Relaxed structures from a DFT study of the Σ39 (752)[-111] symmetric tilt grain boundary in fcc Al

They can include metastable forms and reference structures, such as a clean host or a free molecule. Learned potentials proposed many of the starting structures, and made any amorphous part.

One form of the boundary (Al120), relaxed in r2SCAN:
120
Lattice="6.9189 0 0 0 10.1844 0 0 0 28.029" pbc="T T T"
Al 3.463 6.463 0.121
Al 5.766 2.146 0.325
Al 1.153 8.038 0.583
Al 3.455 3.722 0.788
Al 5.767 9.604 0.987
Al 1.16 5.284 1.28
Al 3.465 0.972 1.492
Al 5.766 6.847 1.686
Al 1.147 2.539 1.944
Al 3.458 8.42 2.138
Al 5.767 4.11 2.326
Al 1.169 9.995 2.666
Al 3.46 5.673 2.853
Al 5.768 1.356 3.069
Al 1.145 7.247 3.306
Al 3.452 2.934 3.493
Al 5.777 8.826 3.658
Al 1.178 4.496 4.021
Al 3.47 0.171 4.237
Al 5.77 6.024 4.401
Al 1.138 1.787 4.724
Al 3.445 7.645 4.843
Al 5.768 3.376 4.984
Al 1.245 9.199 5.463
Al 3.484 4.864 5.626
Al 5.785 0.512 5.821
Al 3.492 2.135 6.14
Al 1.146 6.403 6.058
Al 5.791 8.004 6.194
Al 1.237 0.988 7.462
Al 5.97 2.64 7.462
Al 1.552 3.851 7.462
Al 5.812 5.358 7.462
Al 3.479 6.924 7.462
Al 3.619 9.674 7.462
Al 5.791 8.004 8.729
Al 3.492 2.135 8.783
Al 1.146 6.403 8.865
Al 5.785 0.512 9.103
Al 3.484 4.864 9.297
Al 1.245 9.199 9.46
Al 5.768 3.376 9.939
Al 3.445 7.645 10.081
Al 1.138 1.787 10.199
Al 5.77 6.024 10.523
Al 3.47 0.171 10.686
Al 1.178 4.496 10.902
Al 5.777 8.826 11.266
Al 3.452 2.934 11.431
Al 1.145 7.247 11.618
Al 5.768 1.356 11.854
Al 3.46 5.673 12.07
Al 1.169 9.995 12.258
Al 5.767 4.11 12.597
Al 3.458 8.42 12.785
Al 1.147 2.539 12.979
Al 5.766 6.847 13.237
Al 3.465 0.972 13.431
Al 1.16 5.284 13.643
Al 5.767 9.604 13.936
Al 3.455 3.722 14.135
Al 1.153 8.038 14.34
Al 5.766 2.146 14.598
Al 3.463 6.463 14.802
Al 1.152 0.581 15.002
Al 5.759 4.901 15.295
Al 3.454 9.213 15.506
Al 1.153 3.338 15.701
Al 5.771 7.646 15.959
Al 3.461 1.765 16.153
Al 1.152 6.075 16.341
Al 5.75 0.19 16.68
Al 3.459 4.512 16.868
Al 1.151 8.828 17.084
Al 5.774 2.938 17.32
Al 3.467 7.251 17.507
Al 1.142 1.359 17.672
Al 5.741 5.689 18.036
Al 3.449 10.013 18.252
Al 1.149 4.161 18.415
Al 5.781 8.397 18.738
Al 3.474 2.539 18.857
Al 1.151 6.808 18.998
Al 5.674 0.986 19.478
Al 3.435 5.32 19.641
Al 1.134 9.672 19.835
Al 5.773 3.781 20.073
Al 1.128 2.181 20.209
Al 3.427 8.049 20.155
Al 3.3 0.511 21.476
Al 3.44 3.261 21.476
Al 1.107 4.826 21.476
Al 5.367 6.333 21.476
Al 0.949 7.545 21.476
Al 5.682 9.197 21.476
Al 1.128 2.181 22.743
Al 3.427 8.049 22.797
Al 5.773 3.781 22.88
Al 1.134 9.672 23.117
Al 3.435 5.32 23.311
Al 5.674 0.986 23.474
Al 1.151 6.808 23.954
Al 3.474 2.539 24.095
Al 5.781 8.397 24.214
Al 1.149 4.161 24.537
Al 3.449 10.013 24.7
Al 5.741 5.689 24.917
Al 1.142 1.359 25.28
Al 3.467 7.251 25.445
Al 5.774 2.938 25.632
Al 1.151 8.828 25.868
Al 3.459 4.512 26.085
Al 5.75 0.19 26.272
Al 1.152 6.075 26.612
Al 3.461 1.765 26.799
Al 5.771 7.646 26.993
Al 1.153 3.338 27.251
Al 3.454 9.213 27.446
Al 5.759 4.901 27.658
Al 1.152 0.581 27.95

One form of the boundary (Al124), relaxed in r2SCAN:
124
Lattice="6.9189 0 0 0 10.1844 0 0 0 28.8752" pbc="T T T"
Al 4.503 1.55 0.102
Al 6.808 7.432 0.291
Al 2.216 3.117 0.548
Al 4.524 9.002 0.766
Al 6.817 4.681 0.997
Al 2.205 0.375 1.224
Al 4.492 6.245 1.438
Al 6.816 1.945 1.648
Al 2.207 7.858 1.825
Al 4.519 3.52 2.167
Al 6.835 9.387 2.36
Al 2.195 5.054 2.59
Al 4.513 0.767 2.818
Al 6.789 6.64 2.963
Al 2.231 2.313 3.26
Al 4.526 8.22 3.48
Al 6.813 3.868 3.73
Al 2.207 9.847 4.072
Al 4.46 5.503 4.231
Al 6.841 1.222 4.334
Al 2.19 7.146 4.405
Al 4.543 2.661 4.946
Al 6.813 8.536 5.089
Al 2.216 4.025 5.382
Al 4.589 10.124 5.519
Al -0.001 5.829 5.558
Al 0.246 0.408 6.803
Al 2.557 6.283 6.778
Al 0.08 3.116 6.934
Al 4.732 4.67 6.852
Al 2.445 8.99 6.87
Al 2.757 1.661 7.036
Al 4.999 7.52 7.08
Al 0.136 5.86 8.149
Al 4.735 10.168 8.201
Al 2.366 4.136 8.367
Al 0.133 8.598 8.625
Al 4.73 2.715 8.789
Al 2.418 7.134 9.223
Al 0.136 1.244 9.317
Al 4.669 5.514 9.502
Al 2.412 9.854 9.67
Al 0.089 3.895 9.982
Al 4.736 8.233 10.185
Al 2.429 2.335 10.423
Al 0.095 6.673 10.734
Al 4.73 0.788 10.877
Al 2.4 5.083 11.112
Al 0.115 9.416 11.335
Al 4.717 3.538 11.544
Al 2.419 7.876 11.838
Al 0.106 1.966 12.033
Al 4.703 6.273 12.256
Al 2.412 0.397 12.471
Al 0.103 4.708 12.705
Al 4.729 9.023 12.925
Al 2.42 3.14 13.149
Al 0.099 7.458 13.399
Al 4.711 1.571 13.586
Al 2.404 5.887 13.849
Al 0.105 0.014 14.067
Al 4.723 4.327 14.288
Al 2.416 8.634 14.539
Al 0.111 2.752 14.728
Al 4.703 7.068 14.985
Al 2.395 1.182 15.204
Al 0.102 5.503 15.434
Al 4.714 9.809 15.662
Al 2.427 3.939 15.875
Al 0.103 8.24 16.086
Al 4.712 2.326 16.263
Al 2.4 6.665 16.604
Al 0.084 0.797 16.798
Al 4.724 5.13 17.028
Al 2.406 9.418 17.255
Al 0.129 3.544 17.4
Al 4.688 7.871 17.698
Al 2.393 1.964 17.918
Al 0.106 6.316 18.168
Al 4.712 0.337 18.51
Al 2.459 4.681 18.669
Al 4.729 3.038 18.843
Al 0.078 8.963 18.771
Al 2.376 7.524 19.384
Al 0.106 1.649 19.527
Al 4.703 6.16 19.819
Al 2.33 0.06 19.956
Al 0.001 4.356 19.995
Al 4.362 3.901 21.215
Al 6.673 9.776 21.241
Al 4.474 1.194 21.308
Al 2.187 5.514 21.289
Al 6.839 7.068 21.372
Al 1.92 2.665 21.518
Al 4.162 8.523 21.474
Al 2.184 0.016 22.639
Al 6.783 4.325 22.586
Al 4.553 6.048 22.805
Al 6.786 1.587 23.063
Al 2.189 7.47 23.227
Al 4.501 3.051 23.66
Al 6.783 8.941 23.755
Al 2.25 4.67 23.939
Al 4.507 0.33 24.108
Al 6.83 6.289 24.42
Al 2.183 1.951 24.623
Al 4.49 7.85 24.86
Al 6.824 3.512 25.172
Al 2.189 9.396 25.315
Al 4.519 5.102 25.55
Al 6.804 0.769 25.772
Al 2.202 6.647 25.982
Al 4.5 2.309 26.276
Al 6.813 8.219 26.471
Al 2.216 3.912 26.694
Al 4.507 9.788 26.908
Al 6.815 5.477 27.142
Al 2.19 1.161 27.363
Al 4.499 7.044 27.586
Al 6.82 2.726 27.837
Al 2.208 8.613 28.023
Al 4.515 4.297 28.286
Al 6.814 10.171 28.504
Al 2.196 5.857 28.726

One form of the boundary (Al120), relaxed in r2SCAN:
120
Lattice="6.9189 0 0 0 10.1844 0 0 0 28.013" pbc="T T T"
Al 5.642 6.263 0.152
Al 1.021 1.942 0.362
Al 3.336 7.832 0.571
Al 5.647 3.501 0.858
Al 1.032 9.384 1.047
Al 3.336 5.072 1.285
Al 5.642 0.769 1.525
Al 1.029 6.646 1.711
Al 3.345 2.325 1.988
Al 5.659 8.214 2.202
Al 1.035 3.888 2.426
Al 3.34 9.772 2.652
Al 5.629 5.459 2.87
Al 1.031 1.156 3.072
Al 3.341 7.067 3.255
Al 5.655 2.728 3.604
Al 1.052 8.596 3.792
Al 3.332 4.262 4.026
Al 5.647 10.16 4.245
Al 1.006 5.846 4.393
Al 3.366 1.519 4.697
Al 5.663 7.43 4.915
Al 1.032 3.073 5.169
Al 3.347 9.053 5.508
Al 5.599 4.708 5.669
Al 1.056 0.422 5.762
Al 3.326 6.351 5.837
Al 5.679 1.862 6.385
Al 1.033 7.742 6.524
Al 3.359 3.228 6.826
Al 1.143 5.035 6.998
Al 5.73 9.329 6.961
Al 3.709 5.494 8.209
Al 1.39 9.804 8.24
Al 5.882 3.876 8.293
Al 3.592 8.201 8.314
Al 1.238 2.33 8.397
Al 3.901 0.874 8.512
Al 6.149 6.729 8.55
Al 1.3 5.077 9.592
Al 5.896 9.383 9.647
Al 3.533 3.361 9.817
Al 1.301 7.815 10.075
Al 5.897 1.927 10.236
Al 3.587 6.345 10.662
Al 1.301 0.453 10.766
Al 5.841 4.726 10.951
Al 3.582 9.067 11.119
Al 1.258 3.109 11.426
Al 5.903 7.449 11.63
Al 3.596 1.546 11.863
Al 1.267 5.888 12.187
Al 5.898 0.007 12.333
Al 3.571 4.302 12.558
Al 1.285 8.634 12.787
Al 5.887 2.753 12.989
Al 3.588 7.091 13.287
Al 1.274 1.182 13.49
Al 5.877 5.496 13.705
Al 3.584 9.802 13.927
Al 1.277 3.921 14.158
Al 5.898 8.242 14.368
Al 3.583 2.353 14.577
Al 1.272 6.683 14.864
Al 5.887 0.8 15.054
Al 3.583 5.113 15.291
Al 1.277 9.416 15.531
Al 5.89 3.539 15.718
Al 3.574 7.86 15.994
Al 1.26 1.97 16.209
Al 5.884 6.297 16.433
Al 3.579 0.412 16.659
Al 1.29 4.725 16.877
Al 5.888 9.028 17.078
Al 3.578 3.118 17.262
Al 1.264 7.457 17.611
Al 5.867 1.589 17.798
Al 3.587 5.923 18.033
Al 1.272 0.024 18.251
Al 5.912 4.339 18.4
Al 3.553 8.665 18.704
Al 1.256 2.755 18.922
Al 5.887 7.111 19.175
Al 3.572 1.132 19.515
Al 1.32 5.476 19.675
Al 3.593 3.833 19.843
Al 5.863 9.762 19.768
Al 1.24 8.323 20.391
Al 5.886 2.442 20.53
Al 3.56 6.956 20.832
Al 1.189 0.856 20.967
Al 5.776 5.149 21.005
Al 5.529 0.381 22.246
Al 3.21 4.691 22.215
Al 3.327 1.983 22.321
Al 1.037 6.309 22.299
Al 5.681 7.854 22.403
Al 3.018 9.31 22.519
Al 0.77 3.455 22.556
Al 5.619 5.107 23.599
Al 1.023 0.801 23.654
Al 3.386 6.823 23.823
Al 5.618 2.369 24.082
Al 1.022 8.257 24.243
Al 3.331 3.839 24.668
Al 5.618 9.732 24.773
Al 1.078 5.458 24.957
Al 3.337 1.117 25.125
Al 5.661 7.075 25.433
Al 1.015 2.736 25.637
Al 3.323 8.638 25.87
Al 5.652 4.296 26.194
Al 1.021 10.178 26.34
Al 3.348 5.883 26.564
Al 5.634 1.55 26.793
Al 1.032 7.432 26.996
Al 3.33 3.093 27.294
Al 5.645 9.002 27.496
Al 1.042 4.689 27.712
Al 3.335 0.383 27.933

One form of the boundary (Al240), relaxed in r2SCAN:
240
Lattice="13.8379 0 0 0 10.1844 0 0 0 28.0485" pbc="T T T"
Al 10.599 6.074 0.148
Al 3.637 6.067 0.157
Al 5.953 1.751 0.367
Al 12.879 1.759 0.372
Al 1.337 7.637 0.598
Al 8.267 7.636 0.613
Al 3.623 3.321 0.811
Al 10.583 3.33 0.826
Al 5.954 9.198 1.029
Al 12.885 9.224 1.048
Al 1.337 4.895 1.312
Al 8.28 4.92 1.261
Al 3.633 0.583 1.516
Al 10.583 0.583 1.536
Al 5.946 6.462 1.748
Al 12.888 6.46 1.743
Al 1.319 2.146 1.978
Al 8.273 2.136 1.971
Al 3.64 8.031 2.158
Al 10.584 8.031 2.167
Al 5.947 3.721 2.331
Al 12.886 3.691 2.454
Al 1.34 9.587 2.688
Al 8.287 9.568 2.664
Al 3.625 5.267 2.895
Al 10.596 5.278 2.874
Al 5.945 0.943 3.069
Al 12.851 1.011 3.194
Al 1.328 6.876 3.387
Al 8.245 6.89 3.379
Al 3.613 2.562 3.522
Al 10.565 2.568 3.567
Al 5.964 8.477 3.723
Al 12.893 8.469 3.729
Al 8.267 4.166 3.869
Al 1.365 4.074 4.097
Al 3.632 9.977 4.239
Al 10.593 9.976 4.301
Al 5.932 5.63 4.45
Al 12.913 5.599 4.454
Al 8.219 1.207 4.684
Al 1.267 1.344 4.709
Al 3.653 7.234 4.803
Al 10.586 7.239 4.799
Al 5.974 2.911 4.885
Al 10.697 4.549 5.682
Al 8.499 8.839 5.806
Al 1.579 8.876 5.792
Al 13.224 3.109 5.896
Al 3.733 4.542 5.9
Al 5.788 0.183 6.03
Al 12.877 0.149 6.053
Al 3.546 1.795 6.139
Al 1.307 5.953 6.124
Al 8.214 5.994 6.133
Al 10.734 1.794 6.202
Al 12.983 7.618 6.243
Al 6.042 7.658 6.227
Al 8.411 3.266 6.316
Al 5.752 2.889 7.429
Al 10.358 7.148 7.437
Al 3.369 7.23 7.438
Al 1.08 1.318 7.475
Al 7.882 0.998 7.559
Al 12.511 5.365 7.654
Al 5.556 5.594 7.849
Al 3.3 9.926 7.965
Al 10.196 9.874 7.954
Al 0.989 4.019 8.148
Al 7.853 4.277 8.559
Al 5.583 8.486 8.64
Al 12.501 8.515 8.616
Al 3.298 2.569 8.729
Al 10.103 2.588 8.699
Al 0.917 6.858 8.781
Al 7.895 6.958 8.83
Al 12.48 1.055 8.907
Al 5.581 0.931 9.226
Al 3.234 5.265 9.369
Al 10.235 5.28 9.423
Al 0.98 9.601 9.567
Al 7.913 9.566 9.703
Al 12.492 3.675 9.81
Al 5.55 3.723 9.988
Al 3.234 8.018 10.1
Al 10.195 8.014 10.107
Al 0.939 2.132 10.255
Al 7.875 2.132 10.33
Al 12.52 6.443 10.491
Al 5.573 6.455 10.554
Al 3.259 0.58 10.74
Al 10.229 0.588 10.712
Al 0.955 4.889 10.929
Al 7.893 4.942 11.101
Al 12.507 9.234 11.235
Al 5.561 9.199 11.294
Al 3.233 3.315 11.462
Al 10.192 3.324 11.458
Al 0.953 7.629 11.645
Al 7.879 7.631 11.691
Al 5.565 1.749 11.927
Al 12.499 1.753 11.858
Al 3.254 6.059 12.106
Al 10.221 6.072 12.126
Al 0.964 0.189 12.324
Al 7.9 0.197 12.359
Al 5.558 4.504 12.619
Al 12.507 4.499 12.56
Al 3.253 8.81 12.815
Al 10.199 8.82 12.804
Al 0.946 2.931 13.015
Al 7.883 2.934 13.041
Al 12.505 7.245 13.249
Al 5.561 7.242 13.284
Al 3.254 1.36 13.486
Al 10.202 1.367 13.477
Al 0.954 5.681 13.717
Al 7.891 5.68 13.733
Al 5.562 9.993 13.974
Al 12.499 9.995 13.959
Al 3.239 4.11 14.173
Al 10.201 4.118 14.181
Al 0.959 8.425 14.396
Al 7.885 8.433 14.391
Al 5.571 2.549 14.637
Al 12.501 2.547 14.622
Al 10.215 6.864 14.835
Al 3.255 6.855 14.851
Al 0.953 0.961 15.073
Al 7.884 0.986 15.054
Al 5.557 5.265 15.286
Al 12.501 5.289 15.336
Al 10.205 9.602 15.54
Al 3.255 9.601 15.561
Al 0.95 3.725 15.767
Al 7.892 3.723 15.772
Al 5.565 8.048 15.995
Al 12.519 8.038 16.002
Al 3.254 2.154 16.191
Al 10.198 2.154 16.183
Al 7.891 6.463 16.355
Al 0.951 6.493 16.479
Al 5.551 0.617 16.689
Al 12.498 0.597 16.712
Al 3.242 4.907 16.898
Al 10.213 4.917 16.919
Al 7.893 9.241 17.094
Al 0.987 9.173 17.218
Al 5.593 3.294 17.403
Al 12.51 3.308 17.411
Al 10.225 7.623 17.546
Al 3.273 7.617 17.591
Al 7.874 1.707 17.748
Al 0.945 1.716 17.753
Al 5.571 6.019 17.893
Al 12.473 6.11 18.121
Al 3.245 0.209 18.325
Al 10.206 0.207 18.263
Al 0.925 4.586 18.478
Al 7.906 4.555 18.475
Al 12.571 8.84 18.733
Al 5.619 8.978 18.708
Al 3.252 2.945 18.823
Al 10.185 2.95 18.827
Al 7.864 7.274 18.909
Al 3.141 5.635 19.706
Al 5.339 1.345 19.83
Al 12.259 1.309 19.816
Al 10.105 5.643 19.924
Al 0.614 7.075 19.92
Al 12.531 4.231 20.148
Al 0.961 10.035 20.077
Al 8.05 10.001 20.054
Al 5.624 4.19 20.158
Al 3.103 8.391 20.226
Al 10.292 8.39 20.163
Al 7.796 2.527 20.251
Al 0.855 2.567 20.267
Al 5.427 6.919 20.341
Al 3.48 3.037 21.462
Al 10.469 2.955 21.462
Al 8.086 7.295 21.454
Al 12.758 8.866 21.5
Al 5.955 9.187 21.584
Al 1.327 4.819 21.678
Al 8.282 4.59 21.873
Al 3.642 0.311 21.978
Al 10.538 0.258 21.989
Al 12.848 6.165 22.172
Al 1.337 1.669 22.64
Al 5.985 5.907 22.584
Al 8.255 1.698 22.664
Al 3.734 7.597 22.723
Al 12.921 3.327 22.805
Al 10.539 7.615 22.753
Al 5.943 3.227 22.854
Al 1.358 9.13 22.931
Al 8.257 9.254 23.25
Al 3.603 4.905 23.447
Al 10.604 4.92 23.393
Al 12.858 0.583 23.592
Al 5.925 0.619 23.728
Al 1.346 6.51 23.834
Al 8.288 6.461 24.012
Al 3.643 2.17 24.131
Al 10.604 2.166 24.124
Al 12.899 8.053 24.279
Al 5.963 8.053 24.355
Al 1.318 3.741 24.515
Al 8.265 3.729 24.578
Al 3.609 9.597 24.736
Al 10.579 9.605 24.764
Al 12.883 5.296 24.953
Al 5.944 5.242 25.125
Al 1.331 0.95 25.259
Al 8.277 0.985 25.318
Al 3.646 6.86 25.483
Al 10.604 6.869 25.486
Al 5.959 2.553 25.715
Al 12.885 2.555 25.669
Al 1.339 8.432 25.882
Al 8.273 8.436 25.951
Al 10.584 4.125 26.13
Al 3.617 4.112 26.15
Al 12.874 9.995 26.348
Al 5.937 9.988 26.383
Al 1.331 5.685 26.584
Al 8.28 5.681 26.643
Al 3.639 1.365 26.828
Al 10.585 1.375 26.839
Al 12.892 7.254 27.039
Al 5.955 7.25 27.065
Al 1.333 2.94 27.274
Al 8.277 2.942 27.308
Al 3.636 8.817 27.501
Al 10.584 8.824 27.51
Al 12.884 4.504 27.741
Al 5.947 4.504 27.757
Al 1.339 0.189 27.983
Al 8.276 0.192 27.999

One form of the boundary (Al240), relaxed in r2SCAN:
240
Lattice="6.9189 10.1844 0 -6.9189 10.1844 0 0 0 28.0787" pbc="T T T"
Al -2.289 15.5 0.049
Al -2.303 5.28 0.117
Al -0.005 0.97 0.317
Al 0.002 11.154 0.325
Al 2.311 6.852 0.539
Al -4.6 6.854 0.556
Al -2.315 12.709 0.74
Al 4.593 12.727 0.772
Al -0.001 8.413 0.979
Al 0.01 18.612 0.996
Al 2.293 4.096 1.162
Al 2.31 14.328 1.189
Al -2.3 9.939 1.463
Al 4.623 10.01 1.489
Al -0.005 5.67 1.705
Al 0.03 15.884 1.683
Al -4.625 11.512 1.902
Al 2.292 11.553 1.906
Al 4.628 7.281 2.149
Al -2.315 7.238 2.175
Al -0.036 2.926 2.323
Al -0.022 13.118 2.312
Al 2.313 8.832 2.5
Al -4.582 8.795 2.642
Al -2.299 14.748 2.637
Al -2.292 4.503 2.876
Al 0.016 0.177 3.077
Al -0.011 10.334 3.088
Al 2.312 6.02 3.252
Al 2.321 16.306 3.385
Al -2.342 11.815 3.451
Al 4.575 11.976 3.557
Al -0.023 7.645 3.7
Al 0.039 17.884 3.738
Al -4.639 13.51 3.785
Al 2.299 13.577 3.822
Al 4.69 9.234 4.291
Al -2.274 9.146 4.387
Al 0.06 15.096 4.411
Al 0.035 4.853 4.484
Al 2.301 10.706 4.665
Al -4.64 10.581 4.766
Al -2.318 6.409 4.934
Al -2.274 16.67 4.89
Al -0.003 2.117 4.984
Al 2.334 8.015 5.04
Al 0.016 12.326 4.974
Al -2.285 13.901 5.074
Al -1.926 3.855 6.311
Al 2.412 5.393 6.311
Al 0.046 6.918 6.311
Al -4.198 8.178 6.311
Al 0.129 9.687 6.311
Al -2.264 11.224 6.311
Al 4.652 11.192 6.311
Al -4.555 12.827 6.311
Al 2.461 12.833 6.311
Al 2.37 15.527 6.311
Al 0.129 17.086 6.311
Al 0.044 19.809 6.311
Al -2.285 13.901 7.548
Al -0.003 2.117 7.638
Al 2.334 8.015 7.582
Al 0.016 12.326 7.648
Al -2.318 6.409 7.688
Al -2.274 16.67 7.732
Al -4.64 10.581 7.855
Al 2.301 10.706 7.957
Al 0.035 4.853 8.138
Al -2.274 9.146 8.235
Al 0.06 15.096 8.211
Al 4.69 9.234 8.331
Al -4.639 13.51 8.837
Al 2.299 13.577 8.799
Al -0.023 7.645 8.921
Al 0.039 17.884 8.884
Al 4.575 11.976 9.065
Al -2.342 11.815 9.171
Al 2.321 16.306 9.237
Al 2.312 6.02 9.37
Al 0.016 0.177 9.545
Al -0.011 10.334 9.533
Al -2.292 4.503 9.746
Al -4.582 8.795 9.98
Al -2.299 14.748 9.985
Al 2.313 8.832 10.122
Al -0.036 2.926 10.299
Al -0.022 13.118 10.31
Al -2.315 7.238 10.446
Al 4.628 7.281 10.473
Al -4.625 11.512 10.719
Al 2.292 11.553 10.716
Al -0.005 5.67 10.917
Al 0.03 15.884 10.938
Al 4.623 10.01 11.133
Al -2.3 9.939 11.159
Al 2.31 14.328 11.433
Al 2.293 4.096 11.46
Al -0.001 8.413 11.643
Al 0.01 18.612 11.626
Al 4.593 12.727 11.85
Al -2.315 12.709 11.881
Al -4.6 6.854 12.066
Al 2.311 6.852 12.083
Al -0.005 0.97 12.304
Al 0.002 11.154 12.296
Al -2.303 5.28 12.505
Al -2.289 15.5 12.573
Al -4.612 9.577 12.756
Al 2.314 9.618 12.787
Al -0.024 3.712 12.995
Al 0.001 13.914 13.009
Al -2.305 8.015 13.208
Al 4.621 8.059 13.207
Al -4.621 12.31 13.454
Al 2.305 12.354 13.453
Al -0.001 6.455 13.652
Al 0.024 16.657 13.666
Al -2.314 10.751 13.874
Al 4.612 10.792 13.905
Al 2.289 4.869 14.088
Al 2.303 15.089 14.157
Al -0.002 9.215 14.365
Al 0.005 19.398 14.357
Al -2.311 13.517 14.578
Al 4.6 13.514 14.595
Al -4.593 7.642 14.811
Al 2.315 7.66 14.78
Al -0.01 1.757 15.035
Al 0.001 11.956 15.018
Al -2.31 6.041 15.228
Al -2.293 16.273 15.202
Al -4.623 10.358 15.528
Al 2.3 10.43 15.502
Al -0.03 4.485 15.723
Al 0.005 14.699 15.744
Al -2.292 8.816 15.945
Al 4.625 8.857 15.942
Al -4.628 13.088 16.188
Al 2.315 13.131 16.215
Al 0.022 7.25 16.352
Al 0.036 17.443 16.362
Al -2.313 11.536 16.539
Al 2.299 5.621 16.676
Al 4.582 11.574 16.681
Al 2.292 15.866 16.915
Al 0.011 10.035 17.128
Al -0.016 20.191 17.117
Al -2.312 14.349 17.292
Al -2.321 4.063 17.424
Al 2.342 8.554 17.49
Al -4.575 8.393 17.596
Al 0.023 12.724 17.74
Al -0.039 2.484 17.777
Al 4.639 6.859 17.824
Al -2.299 6.792 17.862
Al -4.69 11.135 18.33
Al 2.274 11.223 18.426
Al -0.06 5.273 18.451
Al -0.035 15.516 18.523
Al -2.301 9.663 18.704
Al 4.64 9.788 18.806
Al 2.274 3.698 18.93
Al -0.016 8.043 19.013
Al 2.318 13.96 18.973
Al 0.003 18.251 19.023
Al 2.285 6.468 19.113
Al -2.334 12.354 19.079
Al -0.044 0.56 20.35
Al -0.129 3.283 20.35
Al -2.37 4.842 20.35
Al -2.461 7.536 20.35
Al 4.555 7.542 20.35
Al 2.264 9.145 20.35
Al -4.652 9.177 20.35
Al -0.129 10.681 20.35
Al 4.198 12.191 20.35
Al -0.046 13.451 20.35
Al -2.412 14.976 20.35
Al 1.926 16.514 20.35
Al 2.285 6.468 21.587
Al -2.334 12.354 21.622
Al -0.016 8.043 21.688
Al 2.318 13.96 21.728
Al 0.003 18.251 21.677
Al 2.274 3.698 21.771
Al 4.64 9.788 21.895
Al -2.301 9.663 21.997
Al -0.06 5.273 22.25
Al -0.035 15.516 22.178
Al 2.274 11.223 22.274
Al -4.69 11.135 22.37
Al -2.299 6.792 22.839
Al -0.039 2.484 22.924
Al 4.639 6.859 22.876
Al 0.023 12.724 22.961
Al -4.575 8.393 23.104
Al 2.342 8.554 23.21
Al -2.321 4.063 23.276
Al -2.312 14.349 23.409
Al 0.011 10.035 23.573
Al -0.016 20.191 23.584
Al 2.292 15.866 23.786
Al 2.299 5.621 24.024
Al 4.582 11.574 24.02
Al -2.313 11.536 24.161
Al 0.022 7.25 24.349
Al 0.036 17.443 24.338
Al -4.628 13.088 24.512
Al 2.315 13.131 24.486
Al -2.292 8.816 24.755
Al 4.625 8.857 24.759
Al -0.03 4.485 24.978
Al 0.005 14.699 24.957
Al -4.623 10.358 25.172
Al 2.3 10.43 25.198
Al -2.31 6.041 25.472
Al -2.293 16.273 25.499
Al -0.01 1.757 25.665
Al 0.001 11.956 25.683
Al -4.593 7.642 25.889
Al 2.315 7.66 25.921
Al -2.311 13.517 26.122
Al 4.6 13.514 26.106
Al -0.002 9.215 26.336
Al 0.005 19.398 26.344
Al 2.303 15.089 26.544
Al 2.289 4.869 26.612
Al -2.314 10.751 26.827
Al 4.612 10.792 26.796
Al -0.001 6.455 27.049
Al 0.024 16.657 27.034
Al -4.621 12.31 27.247
Al 2.305 12.354 27.248
Al -2.305 8.015 27.492
Al 4.621 8.059 27.493
Al -0.024 3.712 27.705
Al 0.001 13.914 27.691
Al -4.612 9.577 27.944
Al 2.314 9.618 27.913
